Relaxed point defects in GaAl3Sb4 (R3m)

Each is one defect in a periodic cell, named by the atoms that it adds and removes. Nearby atoms may have rearranged, and its site needn't be the most stable one. Unless it was free, the lattice is the bulk crystal's, which may come from another functional.

One Sb vacancy (Al21Ga7Sb27, charge +3), relaxed in r2SCAN+rVV10:
55
Lattice="2.1726 -11.289 0 10.8628 -3.763 0 -2.1726 1.2543 14.1945" pbc="T T T"
Ga 10.907 -11.277 0.025
Ga 4.369 -7.531 0.074
Ga 8.689 -7.494 0.056
Ga 6.473 -3.755 0.062
Ga 12.588 -14.787 0.182
Ga 6.973 -11.024 0.192
Ga 2.152 -4.26 0.188
Sb 6.496 -11.325 2.71
Sb 10.875 -11.303 2.655
Sb 8.669 -7.559 2.67
Sb 4.351 -7.51 2.683
Sb 6.554 -3.786 2.675
Sb 2.17 -3.749 2.715
Sb 0.031 -0.03 2.708
Al 10.867 -13.788 3.567
Al 8.704 -10.05 3.553
Al 4.344 -9.994 3.556
Al 2.162 -6.284 3.564
Al 6.523 -6.274 3.568
Al 10.811 -6.302 3.559
Al 4.388 -2.549 3.551
Sb 10.872 -13.802 6.227
Sb 4.349 -10.043 6.214
Sb 8.692 -10.044 6.204
Sb 2.182 -6.259 6.214
Sb 6.517 -6.277 6.22
Sb 0.003 -2.51 6.217
Sb 4.359 -2.518 6.205
Al 8.689 -12.536 7.07
Al 2.176 -8.76 7.06
Al 6.519 -8.779 7.067
Al 10.856 -8.779 7.06
Al 4.348 -5.009 7.09
Al 8.682 -5.019 7.075
Al 2.183 -1.258 7.062
Sb 8.673 -12.53 9.738
Sb 6.541 -8.764 9.731
Sb 0.008 -5.036 9.725
Sb 2.189 -8.711 9.754
Sb 4.35 -5.011 9.758
Sb 8.638 -5.041 9.774
Sb 2.236 -1.291 9.763
Al 0.005 0.012 10.107
Al 10.826 -11.288 10.606
Al 6.529 -11.233 10.625
Al 8.721 -7.55 10.612
Al 4.396 -7.506 10.616
Al 2.15 -3.795 10.617
Al 6.487 -3.714 10.62
Sb 6.588 -11.324 13.288
Sb 0.062 -7.472 13.268
Sb 4.358 -7.461 13.281
Sb 8.63 -7.532 13.275
Sb 2.196 -3.792 13.282
Sb 6.451 -3.787 13.281

One Sb vacancy (Al21Ga7Sb27, charge -3), relaxed in r2SCAN+rVV10:
55
Lattice="2.1726 -11.289 0 10.8628 -3.763 0 -2.1726 1.2543 14.1945" pbc="T T T"
Ga 2.178 -2.91 0.045
Sb 6.447 -11.396 2.361
Sb 0.057 -0.104 2.393
Sb 10.862 -11.342 2.634
Sb 8.696 -7.569 2.62
Sb 6.497 -3.786 2.647
Sb 4.349 -7.578 2.651
Sb 2.177 -3.797 2.671
Al 10.931 -13.894 3.426
Al 8.595 -10.116 3.415
Al 4.342 -10.139 3.454
Al 2.168 -6.296 3.535
Al 6.524 -6.294 3.543
Al 0.012 -2.508 3.546
Al 4.307 -2.482 3.565
Sb 10.897 -13.823 6.144
Sb 8.673 -10.047 6.136
Sb 4.36 -10.048 6.172
Sb 2.173 -6.292 6.218
Sb 0 -2.483 6.24
Sb 6.56 -6.243 6.254
Sb 4.334 -2.477 6.256
Al 8.723 -12.539 7.089
Al 2.18 -8.802 7.126
Al 6.519 -8.768 7.121
Al 10.842 -8.77 7.092
Al 4.338 -4.998 7.112
Al 2.147 -1.212 7.236
Al 8.732 -4.967 7.253
Sb 8.738 -12.536 9.753
Sb 2.186 -8.789 9.801
Sb 6.544 -8.738 9.803
Sb -0.006 -4.973 9.771
Sb 4.331 -4.963 9.774
Sb 2.059 -1.126 9.931
Sb 8.85 -4.887 9.96
Al 6.546 -11.29 10.664
Al 0.03 -7.47 10.693
Al 4.324 -7.467 10.679
Al 8.706 -7.439 10.743
Al 6.529 -3.761 10.688
Al 2.157 -3.675 10.728
Al 0.024 0.298 11.417
Sb 6.526 -11.27 13.322
Sb 0.026 -7.703 13.348
Sb 4.264 -7.696 13.33
Sb 6.531 -3.814 13.343
Sb 8.874 -7.393 13.413
Sb 2.037 -3.646 13.4
Ga 3.862 -10.549 13.62
Ga -1.709 0.744 13.707
Ga 6.48 -6.368 14.109
Ga 2.141 -6.246 14.138
Ga 4.336 -2.514 14.144
Ga 8.754 -9.999 14.151

One Sb vacancy (Al21Ga7Sb27, charge +1), relaxed in r2SCAN+rVV10:
55
Lattice="2.1726 -11.289 0 10.8628 -3.763 0 -2.1726 1.2543 14.1945" pbc="T T T"
Ga 10.817 -11.283 0.019
Ga 8.59 -7.572 0.032
Ga 6.461 -3.689 0.023
Ga 12.581 -14.826 0.134
Ga 4.368 -7.543 0.06
Ga 2.138 -4.205 0.172
Sb 6.387 -11.374 2.269
Sb 10.842 -11.311 2.654
Sb 8.637 -7.571 2.659
Sb 4.357 -7.52 2.701
Sb 2.158 -3.782 2.738
Sb 6.499 -3.766 2.668
Sb 0.008 -0.038 2.68
Al 8.55 -10.129 3.378
Al 4.395 -10.061 3.484
Al 4.333 -2.435 3.504
Al 10.84 -13.806 3.558
Al 2.15 -6.316 3.589
Al 10.793 -6.314 3.559
Al 6.529 -6.245 3.616
Sb 8.668 -10.061 6.086
Sb 10.905 -13.811 6.232
Sb 4.395 -10.039 6.166
Sb 2.203 -6.3 6.248
Sb 0.023 -2.499 6.234
Sb 4.352 -2.477 6.185
Sb 6.613 -6.223 6.303
Al 10.848 -8.799 7.028
Al 8.714 -12.527 7.059
Al 2.22 -8.814 7.123
Al 6.551 -8.765 7.086
Al 4.375 -4.983 7.061
Al 2.183 -1.22 7.133
Al 8.796 -4.961 7.283
Sb 8.788 -12.533 9.726
Sb 0.043 -5.011 9.71
Sb 4.425 -4.949 9.723
Sb 2.28 -8.809 9.82
Sb 6.586 -8.743 9.756
Sb 2.241 -1.189 9.824
Sb 8.965 -4.882 10.027
Al 6.64 -11.271 10.629
Al 0.087 -7.51 10.597
Al 8.759 -7.47 10.615
Al 4.402 -7.432 10.602
Al 2.21 -3.724 10.584
Al 6.619 -3.733 10.622
Al 0.339 0.176 11.189
Sb 6.466 -11.253 13.273
Sb 4.288 -7.584 13.257
Sb 8.612 -7.525 13.285
Sb 0.005 -7.445 13.279
Sb 2.181 -3.776 13.271
Sb 6.392 -3.825 13.282
Ga 3.917 -10.279 13.615

One Sb vacancy (Al21Ga7Sb27, charge -1), loosely relaxed in r2SCAN+rVV10:
55
Lattice="2.1726 -11.289 0 10.8628 -3.763 0 -2.1726 1.2543 14.1945" pbc="T T T"
Ga 10.922 -11.229 0.015
Ga 4.347 -7.584 0.001
Ga 2.355 -3.685 0.029
Ga 6.601 -3.678 0.014
Sb 0.119 -0.065 2.288
Sb 6.498 -11.346 2.463
Sb 8.722 -7.544 2.631
Sb 10.891 -11.297 2.654
Sb 4.382 -7.557 2.67
Sb 2.224 -3.743 2.689
Sb 6.541 -3.749 2.681
Al 10.994 -13.861 3.397
Al 4.349 -10.112 3.476
Al 8.645 -10.072 3.465
Al 2.205 -6.289 3.542
Al 0.023 -2.443 3.488
Al 6.557 -6.266 3.551
Al 4.364 -2.442 3.615
Sb 10.899 -13.816 6.119
Sb 4.335 -10.046 6.189
Sb 8.671 -10.039 6.158
Sb 2.172 -6.301 6.227
Sb 6.557 -6.241 6.246
Sb 0.014 -2.462 6.195
Sb 4.298 -2.468 6.301
Al 10.847 -8.75 7.045
Al 8.714 -12.542 7.072
Al 6.503 -8.765 7.102
Al 4.334 -5.007 7.094
Al 2.16 -8.819 7.162
Al 8.732 -4.963 7.194
Al 2.104 -1.186 7.29
Sb 8.699 -12.537 9.743
Sb -0.017 -4.955 9.72
Sb 4.299 -5.008 9.75
Sb 6.502 -8.755 9.78
Sb 2.134 -8.842 9.877
Sb 8.774 -4.91 9.907
Sb 1.984 -1.088 10.029
Al 8.674 -7.457 10.643
Al -0.012 -7.444 10.633
Al 6.47 -3.768 10.64
Al 2.151 -3.674 10.64
Al 6.517 -11.283 10.674
Al 4.291 -7.504 10.684
Al -0.221 0.228 11.488
Sb 6.555 -11.214 13.334
Sb 4.283 -7.735 13.343
Sb -0.001 -7.554 13.29
Sb 8.792 -7.415 13.32
Sb 2.292 -3.761 13.312
Sb 6.5 -3.805 13.296
Ga -1.87 1.014 13.586
Ga 3.935 -10.538 13.894
Ga 6.466 -6.335 14.155

One Sb vacancy (Al21Ga7Sb27, charge +2, atomic moments summing to 0.3 μB), relaxed in r2SCAN+rVV10:
55
Lattice="2.1726 -11.289 0 10.8628 -3.763 0 -2.1726 1.2543 14.1945" pbc="T T T"
Ga 10.91 -11.271 0.021
Ga 8.679 -7.512 0.03
Ga 6.504 -3.745 0.042
Ga 12.759 -14.883 0.059
Ga 6.834 -11.087 0.093
Ga 4.353 -7.509 0.064
Ga 2.158 -4.161 0.133
Sb 10.875 -11.3 2.65
Sb 0.035 -0.033 2.648
Sb 6.489 -11.324 2.662
Sb 8.678 -7.552 2.654
Sb 4.353 -7.516 2.682
Sb 6.546 -3.785 2.668
Sb 2.175 -3.746 2.693
Al 10.875 -13.796 3.535
Al 4.339 -10.013 3.547
Al 8.692 -10.048 3.527
Al 10.827 -6.289 3.548
Al 2.165 -6.281 3.559
Al 6.529 -6.274 3.568
Al 4.378 -2.531 3.556
Sb 10.877 -13.807 6.202
Sb 4.347 -10.047 6.208
Sb 8.684 -10.049 6.19
Sb 2.177 -6.28 6.216
Sb 6.531 -6.27 6.229
Sb 0.002 -2.509 6.209
Sb 4.34 -2.507 6.218
Al 8.694 -12.544 7.073
Al 2.174 -8.787 7.094
Al 6.513 -8.778 7.074
Al 10.853 -8.78 7.057
Al 4.342 -5.011 7.081
Al 8.701 -5.005 7.107
Al 2.157 -1.247 7.109
Sb 8.697 -12.545 9.742
Sb 6.526 -8.774 9.741
Sb 0.002 -5.021 9.724
Sb 4.343 -5.01 9.744
Sb 2.182 -8.798 9.78
Sb 8.716 -5.002 9.796
Sb 2.157 -1.237 9.803
Al 6.524 -11.271 10.605
Al 10.864 -11.279 10.591
Al 4.35 -7.511 10.593
Al 8.699 -7.52 10.592
Al 2.157 -3.758 10.599
Al 6.511 -3.753 10.601
Al -0.008 0.024 10.717
Sb 6.583 -11.309 13.273
Sb 0.056 -7.466 13.255
Sb 4.331 -7.457 13.26
Sb 8.647 -7.524 13.26
Sb 2.202 -3.769 13.271
Sb 6.473 -3.797 13.263

One Sb vacancy (Al21Ga7Sb27, charge -2, atomic moments summing to 0.5 μB), loosely relaxed in r2SCAN+rVV10:
55
Lattice="2.1726 -11.289 0 10.8628 -3.763 0 -2.1726 1.2543 14.1945" pbc="T T T"
Ga 10.882 -11.253 0.006
Sb 6.452 -11.336 2.377
Sb 0.056 -0.052 2.385
Sb 2.178 -3.736 2.484
Sb 8.711 -7.532 2.631
Sb 10.865 -11.312 2.651
Sb 4.365 -7.536 2.672
Sb 6.507 -3.749 2.661
Al 8.61 -10.08 3.421
Al 10.943 -13.858 3.458
Al 4.33 -10.094 3.472
Al 2.174 -6.237 3.503
Al 0.04 -2.477 3.501
Al 4.29 -2.462 3.508
Al 6.552 -6.255 3.568
Sb 8.67 -10.061 6.125
Sb 10.916 -13.841 6.177
Sb 4.334 -10.066 6.19
Sb 2.18 -6.328 6.213
Sb 0.029 -2.487 6.212
Sb 4.299 -2.487 6.212
Sb 6.594 -6.244 6.272
Al 8.708 -12.567 7.05
Al 6.506 -8.787 7.088
Al 10.855 -8.782 7.051
Al 4.345 -5.011 7.061
Al 2.178 -8.837 7.249
Al 8.775 -4.981 7.3
Al 2.142 -1.222 7.289
Sb 8.738 -12.576 9.722
Sb 0.003 -5.008 9.728
Sb 4.347 -5.02 9.715
Sb 6.512 -8.801 9.759
Sb 2.179 -9.003 9.995
Sb 8.896 -4.916 10.045
Sb 2.019 -1.135 10.007
Al 6.543 -11.342 10.627
Al 0.049 -7.51 10.634
Al 4.298 -7.518 10.633
Al 8.669 -7.499 10.636
Al 6.535 -3.804 10.644
Al 2.194 -3.713 10.624
Al -0.032 0.093 12.095
Sb 6.541 -11.251 13.294
Sb -0.005 -7.536 13.307
Sb 4.33 -7.535 13.298
Sb 8.704 -7.488 13.302
Sb 2.15 -3.734 13.299
Sb 6.486 -3.719 13.307
Ga 4.076 -10.217 13.752
Ga -1.917 1.065 13.762
Ga -0.006 -2.161 13.893
Ga 2.155 -6.257 14.187
Ga 6.496 -6.234 14.152
Ga 4.316 -2.462 14.179

One Sb vacancy (Al21Ga7Sb27, charge -4, atomic moments summing to 0.5 μB), relaxed in r2SCAN+rVV10:
55
Lattice="2.1726 -11.289 0 10.8628 -3.763 0 -2.1726 1.2543 14.1945" pbc="T T T"
Sb 6.464 -11.348 2.429
Sb 0.045 -0.059 2.453
Sb 10.864 -11.314 2.632
Sb 4.339 -7.556 2.625
Sb 8.7 -7.549 2.616
Sb 2.175 -3.761 2.552
Sb 6.511 -3.767 2.626
Al 10.922 -13.857 3.464
Al 4.34 -10.101 3.486
Al 8.611 -10.088 3.45
Al 6.515 -6.279 3.517
Al 2.169 -6.237 3.51
Al 0.031 -2.498 3.524
Al 4.299 -2.483 3.523
Sb 10.894 -13.816 6.176
Sb 4.344 -10.044 6.193
Sb 8.686 -10.044 6.166
Sb 2.175 -6.293 6.207
Sb 6.551 -6.258 6.226
Sb 0.006 -2.492 6.223
Sb 4.337 -2.494 6.219
Al 8.707 -12.546 7.104
Al 6.513 -8.776 7.124
Al -0.005 -5.005 7.116
Al 4.342 -5.005 7.111
Al 2.174 -8.789 7.18
Al 8.718 -4.988 7.228
Al 2.161 -1.229 7.22
Sb 8.729 -12.551 9.771
Sb 6.526 -8.769 9.798
Sb 0 -4.993 9.79
Sb 4.346 -4.996 9.775
Sb 2.178 -8.879 9.852
Sb 8.833 -4.929 9.917
Sb 2.073 -1.161 9.901
Al 6.53 -11.311 10.691
Al 0.042 -7.501 10.708
Al 4.304 -7.504 10.693
Al 8.681 -7.468 10.731
Al 6.543 -3.783 10.7
Al 2.18 -3.699 10.719
Al 0.022 0.122 11.483
Sb 4.29 -7.681 13.347
Sb 6.465 -11.252 13.35
Sb 0.011 -7.682 13.365
Sb 8.824 -7.418 13.392
Sb 6.611 -3.76 13.359
Sb 2.077 -3.656 13.382
Ga 3.75 -10.492 13.72
Ga -1.587 0.8 13.786
Ga -0.002 -1.633 14.011
Ga 8.714 -10 14.13
Ga 6.476 -6.316 14.099
Ga 2.152 -6.236 14.099
Ga 4.369 -2.507 14.109

One Ga vacancy (Al21Ga6Sb28, charge -3), relaxed in r2SCAN+rVV10:
55
Lattice="2.1726 -11.289 0 10.8628 -3.763 0 -2.1726 1.2543 14.1945" pbc="T T T"
Sb 0.005 0.01 2.367
Sb 6.497 -11.277 2.615
Sb 10.864 -11.318 2.612
Sb 4.347 -7.548 2.616
Sb 8.72 -7.512 2.62
Sb 6.546 -3.756 2.612
Sb 2.151 -3.746 2.612
Al 10.962 -13.85 3.497
Al 4.239 -10.08 3.498
Al 8.688 -10.028 3.49
Al 2.165 -6.261 3.488
Al 6.515 -6.267 3.494
Al 4.345 -2.504 3.485
Al -0.003 -2.37 3.494
Sb 10.859 -13.8 6.189
Sb 4.348 -10.035 6.19
Sb 8.691 -10.043 6.186
Sb 2.17 -6.283 6.182
Sb 6.526 -6.273 6.19
Sb 0 -2.518 6.184
Sb 4.353 -2.511 6.18
Al 8.689 -12.542 7.13
Al 2.165 -8.784 7.127
Al 6.512 -8.778 7.112
Al 10.857 -8.775 7.111
Al 4.336 -5.015 7.1
Al 8.696 -5.008 7.126
Al 2.165 -1.251 7.102
Sb 8.722 -12.569 9.799
Sb 2.15 -8.802 9.795
Sb 6.522 -8.795 9.786
Sb -0.006 -5.048 9.779
Sb 4.348 -5.032 9.768
Sb 8.691 -5.004 9.794
Sb 2.175 -1.264 9.769
Al 6.532 -11.312 10.694
Al 4.323 -7.538 10.691
Al 8.691 -7.512 10.692
Al 2.161 -3.77 10.679
Al -0.002 -7.515 10.821
Al 6.492 -3.782 10.79
Al 0.016 -0.014 10.782
Sb 2.166 -3.77 13.342
Sb 6.553 -11.31 13.359
Sb 4.334 -7.539 13.357
Sb 8.675 -7.518 13.355
Sb 6.767 -3.63 13.422
Sb -0.218 0.144 13.417
Sb 0.01 -7.855 13.453
Ga 4.277 -10.099 14.115
Ga 8.811 -10.063 14.109
Ga 2.043 -6.306 14.114
Ga 6.48 -6.149 14.122
Ga 4.428 -2.579 14.113
Ga 0.001 -2.388 14.11

One Ga vacancy (Al21Ga6Sb28, charge -2, atomic moments summing to 0.5 μB), relaxed in r2SCAN+rVV10:
55
Lattice="2.1726 -11.289 0 10.8628 -3.763 0 -2.1726 1.2543 14.1945" pbc="T T T"
Sb -0.014 -0.019 2.35
Sb 6.496 -11.283 2.621
Sb 10.861 -11.334 2.635
Sb 4.333 -7.571 2.64
Sb 8.723 -7.514 2.649
Sb 6.529 -3.766 2.623
Sb 2.142 -3.743 2.632
Al 10.954 -13.875 3.499
Al 4.229 -10.11 3.493
Al 8.684 -10.037 3.498
Al 2.16 -6.263 3.495
Al 6.507 -6.276 3.501
Al 4.338 -2.506 3.497
Al -0.004 -2.372 3.526
Sb 10.86 -13.807 6.187
Sb 4.344 -10.046 6.182
Sb 8.689 -10.042 6.184
Sb 2.176 -6.282 6.185
Sb 6.522 -6.277 6.193
Sb -0.001 -2.519 6.205
Sb 4.346 -2.515 6.182
Al 8.686 -12.545 7.1
Al 2.168 -8.786 7.106
Al 6.506 -8.782 7.1
Al 10.859 -8.781 7.101
Al 4.342 -5.012 7.105
Al 8.691 -5.011 7.125
Al 2.166 -1.253 7.107
Sb 8.711 -12.558 9.765
Sb 2.178 -8.8 9.775
Sb 6.524 -8.79 9.776
Sb 0 -5.036 9.77
Sb 4.365 -5.018 9.78
Sb 8.706 -4.997 9.796
Sb 2.179 -1.262 9.773
Al 6.531 -11.302 10.68
Al 0.005 -7.527 10.725
Al 4.339 -7.523 10.686
Al 8.693 -7.51 10.678
Al 2.168 -3.768 10.677
Al 6.52 -3.752 10.761
Al 0.028 0 10.775
Sb 6.524 -11.319 13.346
Sb 8.709 -7.527 13.347
Sb 2.125 -3.791 13.344
Sb -0.013 -7.81 13.366
Sb 4.376 -7.51 13.356
Sb 6.731 -3.587 13.411
Sb -0.207 0.191 13.412
Ga 4.297 -10.079 14.135
Ga 4.385 -2.582 14.14
Ga 8.758 -10.097 14.155
Ga 2.085 -6.349 14.163
Ga 6.547 -6.151 14.176
Ga -0.009 -2.369 14.151

One Al vacancy (Al20Ga7Sb28, charge -3), relaxed in r2SCAN+rVV10:
55
Lattice="2.1726 -11.289 0 10.8628 -3.763 0 -2.1726 1.2543 14.1945" pbc="T T T"
Sb 6.514 -11.292 2.633
Sb 10.865 -11.3 2.633
Sb 4.343 -7.537 2.632
Sb 8.701 -7.529 2.639
Sb 2.174 -3.772 2.631
Sb 6.525 -3.765 2.626
Sb 0.002 -0.007 2.632
Al 8.682 -10.036 3.547
Al 6.512 -6.269 3.543
Al 4.338 -2.506 3.547
Al 10.866 -13.8 3.569
Al 4.336 -10.037 3.572
Al 2.167 -6.266 3.554
Al 0.008 -2.501 3.574
Sb 10.896 -13.826 6.245
Sb 4.32 -10.06 6.244
Sb 8.695 -10.048 6.225
Sb 2.17 -6.308 6.227
Sb 6.528 -6.283 6.215
Sb 0.002 -2.494 6.246
Sb 4.346 -2.516 6.216
Al 8.706 -12.566 7.133
Al 6.494 -8.791 7.131
Al 0.004 -5.004 7.135
Al 4.337 -5.024 7.122
Al 2.189 -1.268 7.244
Al 2.17 -8.777 7.278
Al 8.67 -5.033 7.252
Sb 8.736 -12.566 9.801
Sb 6.509 -8.811 9.799
Sb -0.011 -5.007 9.803
Sb 4.342 -5.03 9.789
Sb 2.183 -9.089 9.909
Sb 8.927 -4.897 9.879
Sb 1.967 -1.119 9.874
Al 6.461 -11.374 10.585
Al 0.122 -7.554 10.587
Al 4.236 -7.572 10.59
Al 8.65 -7.42 10.587
Al 6.603 -3.844 10.585
Al 2.182 -3.651 10.583
Sb 0.004 0.021 12.959
Sb 6.497 -11.263 13.287
Sb 0.002 -7.542 13.287
Sb 4.348 -7.538 13.292
Sb 8.722 -7.498 13.289
Sb 2.147 -3.733 13.286
Sb 6.548 -3.742 13.286
Ga 0.112 -10.074 14.149
Ga 4.22 -10.068 14.148
Ga 2.161 -6.24 14.149
Ga 4.34 -2.484 14.144
Ga -0.01 -2.336 14.149
Ga 8.685 -10.007 14.15
Ga 6.515 -6.246 14.155

One Al vacancy (Al20Ga7Sb28, charge -2, atomic moments summing to 0.5 μB), loosely relaxed in r2SCAN+rVV10:
55
Lattice="2.1726 -11.289 0 10.8628 -3.763 0 -2.1726 1.2543 14.1945" pbc="T T T"
Ga 2.16 -3.634 0.002
Sb 6.504 -11.309 2.617
Sb 10.863 -11.3 2.634
Sb 8.695 -7.532 2.645
Sb 6.516 -3.764 2.642
Sb 0.011 -0.015 2.626
Sb 4.355 -7.531 2.65
Sb 2.172 -3.77 2.662
Al 10.869 -13.805 3.532
Al 8.673 -10.042 3.524
Al 2.168 -6.273 3.541
Al 4.341 -10.039 3.552
Al 6.523 -6.261 3.558
Al 0 -2.501 3.568
Al 4.335 -2.504 3.559
Sb 10.887 -13.805 6.199
Sb 4.347 -10.043 6.221
Sb 8.692 -10.042 6.203
Sb 2.176 -6.284 6.213
Sb 6.547 -6.261 6.238
Sb 0.016 -2.49 6.239
Sb 4.345 -2.506 6.227
Al 8.705 -12.552 7.108
Al 6.513 -8.774 7.122
Al 0 -5.003 7.11
Al 4.344 -5.015 7.113
Al 2.174 -8.771 7.175
Al 8.709 -4.99 7.21
Al 2.191 -1.242 7.222
Sb 8.703 -12.576 9.773
Sb 2.149 -9.055 9.811
Sb 6.553 -8.761 9.792
Sb 4.311 -5.054 9.777
Sb 0.029 -5.021 9.779
Sb 8.873 -4.869 9.872
Sb 2.013 -1.089 9.866
Al 6.498 -11.331 10.608
Al 0.064 -7.58 10.618
Al 4.263 -7.61 10.62
Al 6.546 -3.832 10.62
Al 2.182 -3.644 10.625
Al 8.727 -7.436 10.651
Sb -0.021 -0.035 13.01
Sb 6.506 -11.277 13.297
Sb 0.004 -7.552 13.305
Sb 4.33 -7.551 13.305
Sb 8.716 -7.515 13.328
Sb 6.514 -3.758 13.307
Sb 2.145 -3.742 13.313
Ga 4.236 -10.087 14.134
Ga -2.096 1.197 14.149
Ga 8.687 -10.026 14.166
Ga 6.505 -6.262 14.168
Ga 2.159 -6.249 14.172
Ga 4.327 -2.488 14.17

One interstitial Sb atom (Al21Ga7Sb29, charge +1), relaxed in r2SCAN+rVV10:
57
Lattice="2.1726 -11.289 0 10.8628 -3.763 0 -2.1726 1.2543 14.1945" pbc="T T T"
Ga 6.381 -11.176 0.018
Ga 2.276 -3.714 0.029
Ga 10.739 -11.317 0.081
Sb 7.085 -6.859 0.144
Ga 10.85 -3.872 0.093
Ga 9.371 -7.812 0.601
Sb 4.346 -7.55 2.617
Sb 6.557 -3.742 2.601
Sb 10.903 -11.303 2.695
Sb 6.555 -11.213 2.65
Sb 2.262 -3.743 2.668
Sb 0.04 -0.025 2.718
Sb 8.995 -7.513 3.137
Al 6.59 -6.289 3.377
Al 10.879 -13.815 3.531
Al 2.207 -6.247 3.543
Al 4.411 -2.451 3.51
Al 4.36 -10.015 3.569
Al 8.75 -10.087 3.657
Al 0.266 -2.421 3.804
Sb 6.513 -6.252 6.099
Sb 10.824 -13.822 6.177
Sb 4.35 -10.013 6.231
Sb 2.16 -6.263 6.196
Sb 4.339 -2.48 6.175
Sb 8.686 -10.04 6.294
Sb 0.084 -2.46 6.416
Al 2.116 -8.785 7.008
Al 4.343 -4.994 7.022
Al 8.669 -12.549 7.091
Al 6.507 -8.715 7.073
Al 0.005 -5.01 7.142
Al 8.662 -5.018 7.077
Al 2.242 -1.19 7.204
Sb 2.061 -8.803 9.65
Sb 8.631 -12.527 9.735
Sb 6.49 -8.743 9.744
Sb 4.282 -4.979 9.685
Sb 8.663 -5.001 9.747
Sb -0.037 -5.025 9.813
Sb 2.175 -1.225 9.852
Al 4.235 -7.511 10.396
Al 6.463 -3.75 10.535
Al 8.639 -7.482 10.635
Al -0.038 0.031 10.634
Al 10.79 -11.303 10.65
Al 6.499 -11.226 10.662
Al 2.128 -3.746 10.679
Sb 3.712 -7.673 12.97
Sb 6.431 -3.534 13.175
Sb 6.384 -11.095 13.306
Sb -0.303 -7.68 13.313
Sb 8.948 -7.618 13.293
Sb 2.205 -3.779 13.345
Sb -0.036 -0.009 13.304
Ga 1.739 -6.293 14.168
Ga 4.291 -2.273 14.167

One interstitial Sb atom (Al21Ga7Sb29, charge +3), relaxed in r2SCAN+rVV10:
57
Lattice="2.1726 -11.289 0 10.8628 -3.763 0 -2.1726 1.2543 14.1945" pbc="T T T"
Ga 12.992 -15.01 0.023
Ga 4.276 -7.521 0.041
Ga 8.769 -7.503 0.035
Ga 2.229 -3.828 0.049
Ga 10.901 -11.214 0.06
Ga 6.523 -3.836 0.059
Ga 6.524 -11.277 0.294
Sb 0.022 -0.013 2.646
Sb 10.878 -11.294 2.681
Sb 4.372 -7.527 2.658
Sb 8.711 -7.527 2.658
Sb 2.198 -3.767 2.672
Sb 6.544 -3.763 2.68
Sb 6.544 -11.28 2.873
Al 10.892 -13.797 3.523
Al 2.19 -6.274 3.525
Al 6.536 -6.272 3.518
Al 0.018 -2.504 3.521
Al 4.31 -10.002 3.55
Al 8.752 -9.993 3.587
Al 4.361 -2.545 3.569
Sb 10.893 -13.798 6.181
Sb 4.352 -10.011 6.203
Sb 8.737 -10.013 6.242
Sb 2.193 -6.259 6.191
Sb 6.535 -6.26 6.18
Sb 0.025 -2.498 6.184
Sb 4.372 -2.491 6.226
Al 8.729 -12.526 7.045
Al 2.184 -8.76 7.047
Al 6.527 -8.765 7.022
Al 4.36 -5.001 7.026
Al 8.705 -5.008 7.025
Al 2.181 -1.219 7.022
Al 0.039 -4.982 7.073
Sb 8.869 -12.567 9.711
Sb 2.149 -8.765 9.747
Sb 6.566 -8.763 9.72
Sb 8.593 -5.101 9.688
Sb 0.045 -4.98 9.73
Sb 4.361 -4.877 9.683
Sb 2.182 -1.26 9.716
Al 6.701 -11.372 10.595
Al 4.356 -7.318 10.584
Al -0.159 -0.084 10.594
Al 8.744 -7.545 10.689
Al 0.032 -7.437 10.699
Al 2.172 -3.741 10.684
Al 6.536 -3.745 10.665
Sb 4.381 -10.032 11.632
Sb -0.022 -7.525 13.333
Sb 4.359 -7.457 13.348
Sb 8.736 -7.51 13.33
Sb 2.214 -3.798 13.321
Sb 6.531 -3.78 13.313
Sb 6.595 -11.34 13.388
Sb -0.022 -0.042 13.372

One interstitial Sb atom (Al21Ga7Sb29, charge -1), loosely relaxed in r2SCAN+rVV10:
57
Lattice="2.1726 -11.289 0 10.8628 -3.763 0 -2.1726 1.2543 14.1945" pbc="T T T"
Ga 6.572 -11.3 0.018
Ga 10.915 -11.302 0.008
Ga 2.21 -3.773 0.023
Ga 6.553 -3.819 0.051
Sb 4.429 -7.557 2.605
Sb 8.731 -7.569 2.595
Sb 0.055 -0.028 2.609
Sb 6.569 -11.326 2.653
Sb 10.946 -11.308 2.654
Sb 2.21 -3.796 2.664
Sb 6.575 -3.839 2.718
Al 10.921 -13.817 3.507
Al 4.381 -10.057 3.535
Al 8.746 -10.07 3.52
Al 0.028 -2.522 3.521
Al 4.389 -2.543 3.528
Al 2.258 -6.291 3.587
Al 6.6 -6.329 3.695
Sb 5.117 -6.698 5.983
Sb 7.965 -6.762 6.117
Sb 11.046 -13.733 6.169
Sb 4.285 -10.203 6.206
Sb 8.559 -10.232 6.178
Sb 1.878 -6.131 6.247
Sb 0.276 -2.453 6.189
Sb 4.509 -2.523 6.197
Al 10.474 -8.651 7.03
Al 8.84 -12.659 7.101
Al 6.418 -8.839 7.059
Al 2.287 -8.643 7.06
Al 9.127 -4.778 7.249
Al 2.393 -1.308 7.173
Al 3.995 -4.831 7.292
Sb 2.216 -8.755 9.737
Sb 6.546 -8.767 9.731
Sb 0.005 -4.985 9.702
Sb 8.727 -12.539 9.754
Sb 2.229 -1.247 9.822
Sb 4.351 -4.984 9.889
Sb 8.766 -4.969 9.856
Al 0.025 -7.488 10.601
Al 8.717 -7.515 10.635
Al 6.566 -11.258 10.683
Al 4.378 -7.527 10.658
Al 2.151 -3.742 10.715
Al 6.556 -3.722 10.679
Al 0.065 0.055 10.7
Sb 0.022 -7.566 13.257
Sb 4.395 -7.564 13.309
Sb 8.76 -7.563 13.292
Sb 6.56 -3.815 13.332
Sb 0.069 -0.016 13.349
Sb 6.58 -11.34 13.357
Sb 2.195 -3.815 13.363
Ga 2.177 -6.346 14.176
Ga 6.584 -6.328 14.168
Ga -2.143 1.243 14.165
